Relaxed crystal structures

CrSCl (Pmmn), relaxed in r2SCAN+rVV10:
{"group": "Pmmn", "origin": 2, "cell": {"a": 3.433, "b": 4.764, "c": 7.311}, "sites": [["Cr", "2a", 0.25, 0.25, 0.1393], ["S", "2b", 0.25, 0.75, 0.0858], ["Cl", "2b", 0.25, 0.75, 0.6389]]}

KCrS2 (R-3m), relaxed in r2SCAN+rVV10:
{"group": "R-3m", "cell": {"a": 3.632, "c": 21.135}, "sites": [["K", "3a", 0, 0, 0], ["Cr", "3b", 0, 0, 0.5], ["S", "6c", 0, 0, 0.2264]]}

TlCrS2 (R3m), relaxed in HSE06+D3:
{"group": "R3m", "cell": {"a": 3.57, "c": 21.895}, "sites": [["Tl", "3a", 0, 0, 0.1667], ["Cr", "3a", 0, 0, -0.0014], ["S", "3a", 0, 0, 0.3911], ["S", "3a", 0, 0, 0.6069]]}

RbCrS2 (R-3m), relaxed in r2SCAN+rVV10:
{"group": "R-3m", "cell": {"a": 3.655, "c": 22.064}, "sites": [["Rb", "3a", 0, 0, 0], ["Cr", "3b", 0, 0, 0.5], ["S", "6c", 0, 0, 0.2234]]}

Cs2LuCrS4 (R-3m), relaxed in r2SCAN+rVV10:
{"group": "R-3m", "cell": {"a": 3.837, "c": 46.98}, "sites": [["Cr", "3a", 0, 0, 0], ["Lu", "3b", 0, 0, 0.5], ["Cs", "6c", 0, 0, 0.2532], ["S", "6c", 0, 0, 0.135], ["S", "6c", 0, 0, 0.3587]]}

Cs5Lu3Cr2S10 (R-3m), relaxed in r2SCAN+rVV10:
{"group": "R-3m", "cell": {"a": 3.865, "c": 117.732}, "sites": [["Lu", "3a", 0, 0, 0], ["Lu", "6c", 0, 0, 0.0687], ["Cr", "6c", 0, 0, 0.1348], ["Cs", "3b", 0, 0, 0.5], ["Cs", "6c", 0, 0, 0.3677], ["Cs", "6c", 0, 0, 0.2303], ["S", "6c", 0, 0, 0.3208], ["S", "6c", 0, 0, 0.2772], ["S", "6c", 0, 0, 0.4146], ["S", "6c", 0, 0, 0.4581], ["S", "6c", 0, 0, 0.1885]]}

Cs5Cr2Nb3S10 (P-6m2), relaxed in r2SCAN+rVV10:
{"group": "P-6m2", "cell": {"a": 3.587, "c": 40.099}, "sites": [["Nb", "1a", 0, 0, 0], ["Nb", "2g", 0, 0, 0.2038], ["Cr", "2g", 0, 0, 0.4029], ["Cs", "2i", "2/3", "1/3", 0.102], ["Cs", "2i", "2/3", "1/3", 0.3059], ["Cs", "1d", "1/3", "2/3", 0.5], ["S", "2h", "1/3", "2/3", 0.0373], ["S", "2h", "1/3", "2/3", 0.1666], ["S", "2h", "1/3", "2/3", 0.2411], ["S", "2h", "1/3", "2/3", 0.3711], ["S", "2i", "2/3", "1/3", 0.4346]]}

Cs2BiCrS4 (R-3m), relaxed in r2SCAN+rVV10:
{"group": "R-3m", "cell": {"a": 3.912, "c": 47.495}, "sites": [["Cr", "3a", 0, 0, 0], ["Bi", "3b", 0, 0, 0.5], ["Cs", "6c", 0, 0, 0.2551], ["S", "6c", 0, 0, 0.1318], ["S", "6c", 0, 0, 0.3579]]}

CsBiS2 (R-3m), relaxed in r2SCAN+rVV10:
{"group": "R-3m", "cell": {"a": 4.154, "c": 24.183}, "sites": [["Cs", "3a", 0, 0, 0], ["Bi", "3b", 0, 0, 0.5], ["S", "6c", 0, 0, 0.2307]]}

Cs5Y3Cr2S10 (P-3m1), relaxed in r2SCAN+rVV10:
{"group": "P-3m1", "cell": {"a": 3.923, "c": 39.338}, "sites": [["Y", "1a", 0, 0, 0], ["Y", "2c", 0, 0, 0.2074], ["Cr", "2d", "2/3", "1/3", 0.4056], ["Cs", "2d", "2/3", "1/3", 0.1037], ["Cs", "2d", "1/3", "2/3", 0.3112], ["Cs", "1b", 0, 0, 0.5], ["S", "2d", "1/3", "2/3", 0.0388], ["S", "2d", "1/3", "2/3", 0.1686], ["S", "2d", "2/3", "1/3", 0.2461], ["S", "2c", 0, 0, 0.3761], ["S", "2d", "1/3", "2/3", 0.4351]]}

Cs5Lu3Cr2S10 (C2/m), relaxed in r2SCAN+rVV10:
{"group": "C2/m", "cell": {"a": 6.676, "b": 19.269, "c": 8.226, "beta": 105.77}, "sites": [["Lu", "2a", 0, 0, 0], ["Lu", "4g", 0, 0.2005, 0], ["Cr", "4g", 0, 0.4025, 0], ["Cs", "2d", 0, 0.5, 0.5], ["Cs", "4h", 0, 0.0967, 0.5], ["Cs", "4h", 0, 0.2965, 0.5], ["S", "4i", 0.7024, 0, 0.1644], ["S", "8j", 0.7154, 0.1922, 0.1751], ["S", "8j", 0.7438, 0.3995, 0.1759]]}
